Relaxed structures: amorphous Ta61Al33Ti6 oxide

A learned potential made each cell by melting and quenching, and DFT then relaxed it at 0 K.

A cell of the glass, with its volume free (Al11O68Ta19Ti2), relaxed in r2SCAN+rVV10:
100
Lattice="10.9944 0 0 0 10.9944 0 0 0 10.9944" pbc="T T T"
Ta 1.445 9.415 0.008
O 1.995 0.309 0.07
O 1.918 2.729 0.078
Ta 9.889 6.615 0.333
O 8.327 7.953 0.346
O 7.795 2.774 0.427
O 5.271 7.882 0.514
O 10.796 8.375 0.471
O 10.793 10.787 0.501
Ta 3.453 1.65 0.602
O 0.486 5.665 0.64
Ta 4.018 6.55 0.661
Ta 9.097 9.848 0.925
O 2.451 7.845 1.052
O 4.496 3.019 1.19
Al 6.809 8.018 1.252
O 6.952 9.772 1.276
O 10.576 2.202 1.584
O 5.341 5.554 1.599
O 8.389 0.509 1.804
O 4.458 0.389 1.93
O 2.9 5.244 1.856
Ti 8.44 2.501 2.111
Al 1.218 5.528 2.197
O 9.438 6.438 2.157
O 2.089 9.95 2.302
Ta 6.395 0.262 2.398
Al 4.357 4.313 2.357
O 2.252 1.778 2.452
O 9.538 9.153 2.562
O 8.404 4.126 2.679
O 6.714 2.046 2.876
O 0.149 4.383 2.978
O 7.135 7.655 2.993
Ta 2.519 8.225 3.085
O 4.265 7.621 3.208
O 1.281 6.908 3.339
Ta 0.515 2.448 3.375
Al 9.545 5.14 3.521
Al 8.898 7.874 3.545
Ta 2.745 0.297 3.657
O 9.76 2.072 3.935
O 3.997 3.867 3.984
Al 5.793 7.255 4.08
O 6.381 10.655 4.127
O 1.138 0.812 4.437
O 9.681 6.638 4.513
O 5.855 5.588 4.555
O 4.14 0.868 4.739
O 2.627 9.407 4.69
O 1.224 3.369 4.884
O 8.797 9.029 4.968
O 9.252 4.399 5.195
Al 9.153 2.711 5.508
Ta 6.019 1.065 5.564
O 7.75 1.703 5.626
Ta 4.767 4.47 5.609
O 5.782 8.067 5.635
O 5.467 2.834 6.13
Al 9.655 5.937 6.134
O 3.045 4.52 6.533
Al 2.272 9.201 6.47
Ti 9.527 9.219 6.492
O 0.599 9.981 6.53
O 10.463 2.34 6.644
Ta 1.443 3.624 6.751
O 8.062 6.288 6.803
O 1.917 1.756 7.03
O 0.034 5.098 7.017
O 10.284 7.626 6.98
O 6.014 0.168 7.149
O 5.318 5.68 7.13
O 2.043 7.636 7.112
Ta 6.687 7.403 7.154
Ta 0.306 0.749 7.274
O 9.341 10.987 7.311
O 3.375 10.174 7.436
O 7.853 8.988 7.517
O 8.922 4.037 8.106
Al 0.665 7.606 8.145
Ta 7.694 10.796 8.513
O 1.187 3.742 8.703
O 7.57 1.682 8.861
Al 5.294 5.647 8.902
O 6.12 7.205 8.92
Ta 10.518 4.608 8.963
Ta 4.316 10.452 9.03
O 0.336 0.789 9.09
O 10.863 6.497 9.299
O 0.964 8.986 9.28
O 6.095 9.994 9.345
O 6.28 4.292 9.422
Ta 7.866 3.405 9.663
O 4.241 1.156 9.91
O 3.914 5.817 9.967
O 8.659 10.355 9.995
O 10.133 2.914 10.054
O 3.364 9.419 10.194
O 8.996 5.15 10.383
Ta 0.358 1.662 10.878

A cell of the glass, with its volume free (Al10O69Ta20Ti2), relaxed in r2SCAN+rVV10:
101
Lattice="10.7325 0 0 0 10.7325 0 0 0 10.7325" pbc="T T T"
Ta 1.975 1.651 0.134
Ta 0.374 5.073 0.198
O 2.105 6.09 0.211
O 1.421 8.588 0.274
O 4.145 7.619 0.488
O 8.486 2.06 0.733
Ta 6.178 7.853 0.752
O 3.485 0.564 1.011
O 8.793 10.076 1.044
O 10.306 6.766 1.128
Ta 10.471 8.852 1.144
Ta 3.752 5.551 1.178
O 5.762 5.98 1.248
Al 6.821 4.587 1.357
O 10.318 4.127 1.587
O 6.315 0.886 1.974
O 1.484 1.891 2.001
O 5.691 3.587 2.144
O 2.658 4.31 2.099
O 0.592 10.17 2.067
Ta 8.188 0.87 2.16
O 7.508 7.767 2.244
O 8.142 5.09 2.356
Al 9.028 6.712 2.446
O 5.529 9.144 2.397
Ta 4.459 0.257 2.539
O 9.9 8.284 2.939
O 9.804 1.633 3.081
O 3.914 6.242 3.101
Al 0.624 0.729 3.201
O 3.992 2.104 3.177
O 7.749 2.648 3.35
Ta 9.427 3.838 3.316
O 3.169 10.047 3.51
Ta 2.241 3.117 3.576
O 8.031 10.121 3.651
O 9.756 5.852 3.844
Ta 5.831 2.766 3.858
O 0.486 3.741 3.952
Ta 6.59 8.649 3.985
O 6.614 6.764 4.315
Al 9.494 9.306 4.316
O 5.59 0.791 4.356
O 1.692 1.413 4.441
O 5.418 4.45 4.654
Ta 4.778 6.232 4.747
O 4.696 8.275 4.714
O 0.064 10.373 4.736
Al 3.152 9.121 4.992
O 2.93 3.678 5.189
O 8.618 8.04 5.183
O 8.814 4.209 5.32
O 2.2 7.822 5.627
O 6.722 2.57 5.697
Ta 9.148 6.25 5.694
O 6.51 9.57 5.745
Al 6.432 0.689 5.941
Ta 0.935 0.759 6.221
O 10.402 2.151 6.217
O 3.684 5.88 6.328
O 0.063 6.576 6.296
O 2.827 10.337 6.258
O 8.153 0.755 6.454
Ta 8.547 2.574 6.499
O 5.828 6.925 6.733
Al 2.672 3.582 6.929
Ta 1.87 6.687 7.119
O 5.206 1.03 7.209
O 2.265 1.848 7.162
Al 6.192 8.603 7.191
O 1.581 4.847 7.446
O 8.428 6.124 7.456
O 0.392 10.376 7.585
Ta 3.728 0.166 7.885
O 4.118 3.9 7.928
O 4.799 9.336 7.921
Ta 4.981 5.764 8.003
O 7.653 8.78 8.112
O 8.581 3.107 8.264
O 6.512 4.697 8.261
O 1.209 7.819 8.528
O 3.38 6.729 8.631
Al 0.813 9.606 9.112
O 2.696 9.705 9.18
O 8.206 0.62 9.264
Ta 7.846 5.807 9.253
O 3.421 1.64 9.428
Al 4.557 3.021 9.411
O 5.963 6.76 9.426
O 9.824 5.369 9.634
Ta 8.123 9.586 9.695
O 6.041 2.229 9.785
Ti 7.765 2.381 9.806
O 9.99 9.049 9.869
Ti 2.766 7.966 9.966
O 0.819 0.486 10.142
O 1.304 3.403 10.398
O 4.261 4.352 10.543
O 7.564 4.359 10.52
O 7.943 7.353 10.54
O 6.378 9.478 10.534

A cell of the glass, with its volume free (Al11O68Ta19Ti2), relaxed in r2SCAN+rVV10:
100
Lattice="11.0707 0 0 0 11.0707 0 0 0 11.0707" pbc="T T T"
Al 5.463 4.115 0.135
O 9.935 3.486 0.165
O 1.497 4.44 0.225
Ta 0.661 2.504 0.468
Al 9.893 7.364 0.752
Al 3.73 2.022 1.119
O 2.603 9.846 1.09
O 2.336 7.14 1.197
O 7.076 9.075 1.242
O 10.92 0.988 1.274
O 8.499 6.205 1.331
O 5.823 5.481 1.446
O 10.853 5.972 1.371
Ta 6.839 7.084 1.382
O 4.229 3.693 1.46
Al 1.53 5.654 1.558
Ta 8.513 10.177 1.617
O 8.009 3.483 1.767
O 2.093 2.436 1.894
O 7.599 0.763 2.033
Ta 9.615 4.59 2.102
O 9.638 8.546 2.122
O 3.994 0.7 2.298
O 10.972 3.208 2.39
Al 4.952 4.63 2.733
Ta 3.092 10.262 2.96
Ti 10.468 1.286 3.085
Ti 7.46 2.217 3.169
O 1.595 4.962 3.183
O 6.571 7.38 3.181
O 4.317 8.931 3.162
O 1.206 9.672 3.189
O 9.615 10.671 3.271
O 6.001 3.479 3.514
Ta 1.798 3.012 3.736
O 9.81 5.111 3.816
O 4.135 5.675 3.8
O 9.099 2.255 3.862
Ta 10.695 9.024 3.946
O 0.928 1.284 3.981
O 0.273 7.269 4.094
Al 5.636 8.429 4.234
O 3.506 2.88 4.353
O 6.406 9.936 4.736
O 6.757 1.729 4.856
Ta 0.522 5.55 4.941
O 3.051 10.602 4.918
Al 5.198 2.826 5.044
O 0.724 3.656 5.18
O 9.119 8.504 5.216
O 5.087 7.489 5.59
O 0.029 9.968 5.616
Ta 4.151 5.884 5.687
O 2.172 5.981 5.708
Ta 6.597 0.202 6.023
O 5.154 4.323 5.985
O 4.82 1.367 6.057
O 8.5 0.048 6.203
O 10.361 5.558 6.457
Ta 3.421 0.111 6.636
Ta 9.55 9.576 6.671
O 1.982 1.262 7.182
O 5.317 10.375 7.173
O 3.961 6.082 7.667
O 7.005 1.265 7.857
O 7.976 8.953 7.906
O 3.123 9.806 7.854
O 9.248 3.057 7.998
Ta 9.574 4.885 7.982
O 10.56 8.598 8.07
O 8.043 5.987 8.234
O 5.601 7.917 8.385
Al 8.705 1.421 8.479
O 9.784 11.064 8.473
O 2.179 3.932 8.58
Al 4.701 9.462 8.639
O 4.159 1.512 8.659
Ta 2.221 2.127 8.866
Ta 7.45 7.591 9.038
O 10.843 5.319 9.214
Ta 4.251 6.652 9.359
Ta 5.873 1.207 9.492
O 0.452 2.048 9.639
Ta 10.549 9.649 9.636
Al 1.475 5.146 9.656
O 2.273 6.71 9.668
O 1.244 10.076 9.831
O 5.659 10.506 9.796
O 3.833 8.556 10.031
O 7.914 1.585 10.112
O 4.402 4.998 10.141
O 7.014 4.105 10.398
O 8.816 7.815 10.366
O 6.168 7.122 10.564
O 2.58 1.84 10.778
Al 8.215 3.07 11.033
O 0.146 8.198 10.953
Ta 2.134 8.522 10.983
O 5.299 2.136 11.068
O 9.338 10.352 11.06

A cell of the glass, with its volume free (Al10O69Ta20Ti2), relaxed in r2SCAN+rVV10:
101
Lattice="10.8829 0 0 0 10.8829 0 0 0 10.8829" pbc="T T T"
O 8.604 4.314 0.224
O 9.17 7.044 0.166
O 5.953 4.7 0.294
O 2.977 7.913 0.429
O 4.65 0.973 0.506
O 10.609 3.073 0.523
O 2.246 2.569 0.868
Al 4.73 7.84 0.913
Ta 1.713 9.465 0.876
O 0.366 7.95 1.015
O 7.499 0.026 1.081
O 1.888 5.454 1.349
O 7.263 6.499 1.443
Ti 5.77 10.673 1.355
Ta 3.767 2.026 1.813
Ta 9.343 10.79 1.79
Al 9.793 7.183 1.867
O 8.76 8.842 1.931
Ta 9.35 3.633 2.012
O 4.653 6.439 1.979
O 10.239 5.423 2.075
O 5.784 8.83 2.072
O 3.081 9.769 2.138
O 0.476 10.343 2.127
O 9.128 1.722 2.196
Ta 5.908 5.067 2.23
O 4.67 3.581 2.388
O 7.509 3.97 2.462
O 5.328 0.74 2.926
Ta 1.169 4.8 2.924
O 0.181 3.243 3.03
Ta 7.293 7.985 3.003
O 2.688 1.29 3.137
O 9.09 7.111 3.553
O 9.251 10.597 3.743
O 6.744 6.219 3.76
Ta 2.232 10.363 3.875
O 2.623 4.211 4.106
O 1.761 8.501 4.191
O 0.711 6.036 4.264
O 9.06 4.248 4.466
Al 8.366 5.82 4.498
O 7.178 8.872 4.6
Al 4.989 0.808 4.674
O 0.832 0.111 4.961
O 3.653 10.597 4.994
O 4.603 2.47 5.13
Ta 9.875 0.408 5.342
O 5.232 5.047 5.439
Ti 1.375 7.237 5.439
O 8.356 1.611 5.63
Ta 3.665 3.98 5.629
O 6.188 0.22 5.836
Al 8.986 3.267 5.897
O 4.865 8.348 5.934
O 10.662 2.217 5.992
Al 6.252 9.324 6.046
O 2.807 6.185 6.084
O 7.838 6.085 6.181
O 7.226 3.405 6.68
O 10.774 6.995 6.661
O 2.534 2.713 6.791
O 2.077 8.594 6.806
O 9.441 10.21 6.756
Al 7.002 1.482 6.919
Ta 6.452 5.142 6.921
Al 3.776 7.473 6.888
O 9.817 4.095 7.282
Ta 0.655 2.872 7.601
O 4.442 4.097 7.662
O 6.705 9.086 7.793
O 5.523 1.695 7.878
O 5.133 6.528 7.871
O 0.608 0.005 7.959
O 1.162 4.627 8.027
Ta 10.468 5.805 8.021
O 3.332 0.291 8.271
O 8.006 0.836 8.278
Ta 2.078 9.773 8.275
Ta 3.852 2.186 8.361
O 3.711 8.466 8.531
Ta 9.599 0.023 8.693
O 8.853 6.251 8.836
O 10.403 1.988 8.933
O 6.766 4.937 8.871
Ta 5.509 8.407 9.018
O 1.885 2.371 9.135
O 9.43 9.185 9.382
Ta 4.832 4.948 9.541
O 0.532 6.514 9.637
O 3.229 5.751 9.834
O 1.171 8.93 9.754
O 4.297 3.141 9.947
Al 10.44 7.961 10.179
O 5.759 6.958 10.3
Ta 7.76 5.79 10.508
Ta 0.792 1.808 10.643
O 5.276 9.388 10.616
O 1.944 0.167 10.767
O 10.15 0.379 10.838
Al 1.974 6.47 10.815

A cell of the glass, with its volume free (Al11O68Ta19Ti2), relaxed in r2SCAN+rVV10:
100
Lattice="10.9725 0 0 0 10.9725 0 0 0 10.9725" pbc="T T T"
Al 4.158 5.339 0.204
Ta 9.973 3.469 0.299
O 5.833 2.61 0.427
O 3.378 3.783 0.439
O 9.713 6.459 0.631
O 0.784 0.208 0.819
O 0.778 2.801 0.765
Ta 6.957 9.312 0.789
O 3.774 6.894 0.88
Ta 9.982 10.533 0.919
Ta 2.304 7.947 1.085
O 8.021 10.763 1.23
O 2.896 1.698 1.62
O 5.359 9.632 1.719
O 10.255 8.968 1.847
O 9.154 3.586 1.939
O 7.726 8.072 1.95
Ta 4.388 2.951 1.999
O 4.993 4.826 2.019
Al 9.373 7.426 2.069
O 1.229 6.986 2.293
Ta 1.085 1.422 2.376
O 10.082 0.776 2.64
O 2.915 8.964 2.672
O 5.681 1.897 2.865
Al 8.249 3.641 3.437
Al 5.613 5.763 3.442
Ta 4.59 9.194 3.401
O 0.708 2.853 3.481
O 5.359 7.509 3.516
O 9.806 6.631 3.607
O 3.467 3.152 3.687
O 7.243 5.093 3.702
O 4.166 0.142 3.816
O 1.642 0.314 3.8
Al 0.626 6.628 3.872
O 7.812 2.023 4.028
Al 9.11 0.866 4.131
O 1.595 5.279 4.468
O 6.273 10.15 4.47
O 9.549 4.16 4.577
Ta 5.604 1.229 4.667
O 4.419 5.408 4.692
Al 10.885 3.099 5.01
Ta 3.027 4.327 5.128
Ti 8.666 5.813 5.14
O 0.899 7.675 5.25
O 8.918 10.383 5.173
O 7.711 7.618 5.294
Ta 2.695 0.087 5.354
O 10.185 1.519 5.39
O 5.626 3.087 5.374
O 3.451 9.251 5.383
Ta 7.376 9.312 5.83
O 3.964 1.351 5.894
O 1.158 3.414 6.217
O 6.818 1.034 6.257
O 9.829 6.279 6.332
O 1.212 0.126 6.435
O 7.792 4.435 6.382
Al 10.401 10.969 6.381
Ta 6.832 2.939 6.807
O 3.981 6.765 6.942
O 5.699 8.991 6.863
O 10.403 9.211 6.918
Ta 0.294 7.476 6.994
O 3.393 4.291 7.052
Ta 3.625 8.584 7.239
O 1.868 8.319 7.765
O 7.908 9.167 7.803
O 0.882 5.815 7.922
O 9.648 0.266 7.984
O 10.149 3.023 8.047
O 3.566 10.43 7.986
Ta 0.814 3.906 8.084
O 6.267 6.481 8.113
O 5.634 3.664 8.164
Ta 4.513 5.394 8.177
Al 9.546 9.429 8.512
O 7.546 2.225 8.643
Ta 6.386 8.221 8.703
Al 9.247 1.719 8.814
O 10.043 7.647 8.756
O 4.485 8.313 9.053
O 1.836 2.886 9.192
O 3.33 5.62 9.525
Ta 4.033 10.441 9.827
Ta 6.614 3.474 10.002
O 10.907 4.661 10
Ti 10.676 6.549 10.117
O 5.936 10.153 10.063
O 3.564 1.194 10.191
O 5.634 5.092 10.196
O 9.595 9.831 10.214
O 7.271 7.995 10.339
O 8.284 4.124 10.423
O 9.583 1.741 10.565
O 1.161 7.443 10.607
Al 2.392 2.427 10.815
O 2.907 9.51 10.965

A cell of the glass, with its volume free (Al10O69Ta20Ti2), relaxed in r2SCAN+rVV10:
101
Lattice="10.947 0 0 0 10.947 0 0 0 10.947" pbc="T T T"
Ta 6.89 5.658 0.13
O 2.726 6.183 0.058
O 5.342 6.587 0.141
O 3.427 0.315 0.199
O 10.81 5.782 0.225
O 5.71 9.933 0.533
Al 0.054 7.422 0.917
O 0.541 1.686 0.998
Al 10.138 4.345 1.011
O 6.437 4.183 1.35
O 3.573 8.359 1.293
O 9.775 8.514 1.547
Al 9.089 10.115 1.49
O 2.83 2.248 1.578
Ta 4.539 3.148 1.65
Ta 3.929 10.164 1.632
O 7.681 6.633 1.67
O 3.815 4.819 2.045
Ta 3.241 6.641 2.066
O 0.505 4.222 2.204
O 1.268 7.12 2.158
O 8.877 4.303 2.271
O 7.633 9.513 2.394
O 8.968 0.542 2.607
O 5.893 2.111 2.579
Ta 1.081 2.434 2.736
O 2.412 10.364 2.679
Ti 8.381 7.683 2.841
O 4.929 7.066 3.003
O 5.172 10.647 3.007
Ti 7.256 3.695 3.088
Ta 6.964 0.356 3.201
O 9.92 6.583 3.259
O 0.397 0.786 3.711
Al 10.004 4.698 3.692
O 6.107 4.793 3.842
O 2.445 3.004 3.899
O 10.442 2.959 3.929
O 2.678 6.574 3.918
Al 9.6 1.441 4.05
O 7.816 2.082 3.988
Al 1.314 10.276 4.008
Ta 0.816 7.08 4.121
O 0.273 8.871 4.139
O 7.308 7.344 4.407
Ta 5.622 6.561 4.631
O 8.542 4.662 4.788
O 7.276 10.613 4.847
O 0.201 5.398 4.933
O 2.372 9.916 5.372
Al 2.505 2.931 5.622
O 9.458 0.93 5.766
O 4.537 7.797 5.766
O 3.888 1.943 5.978
O 5.101 5.208 6.012
O 1.512 7.225 6.057
O 1.183 1.95 6.212
O 2.256 4.413 6.526
Ta 8.695 4.901 6.627
Ta 3.116 8.772 6.564
Ta 7.899 0.016 6.672
Ta 0.851 5.522 6.915
O 8.199 9.154 6.936
O 6.256 0.685 7.025
O 10.35 4.061 7.09
O 9.689 6.556 7.229
Ta 10.802 1.317 7.28
O 7.454 3.717 7.266
O 7.216 6.225 7.372
O 4.122 10.156 7.455
O 0.327 10.528 7.536
Ta 4.301 1.182 7.603
Ta 5.708 4.838 7.716
O 5.103 3.006 8.111
O 2.062 8.516 8.139
O 8.853 0.987 8.159
Ta 8.406 7.709 8.325
O 4.452 5.92 8.585
O 2.819 1.511 8.717
O 1.181 5.815 8.697
O 9.873 8.64 9
O 0.048 1.94 9.067
O 6.956 8.915 9.08
Ta 0.733 9.33 9.188
O 5.357 0.786 9.327
O 4.128 8.554 9.594
Al 5.942 2.577 9.676
O 6.514 4.405 9.659
Ta 5.459 9.832 9.682
O 8.111 6.614 9.897
Al 3.991 6.869 9.971
Ta 9.226 1.614 10.053
O 1.155 10.88 10.089
O 7.421 1.893 10.265
Al 1.396 5.235 10.317
O 1.774 3.545 10.4
Ta 2.002 1.659 10.574
O 9.527 3.34 10.741
O 0.948 8.265 10.674
O 4.627 2.889 10.81
O 9.325 10.921 10.932
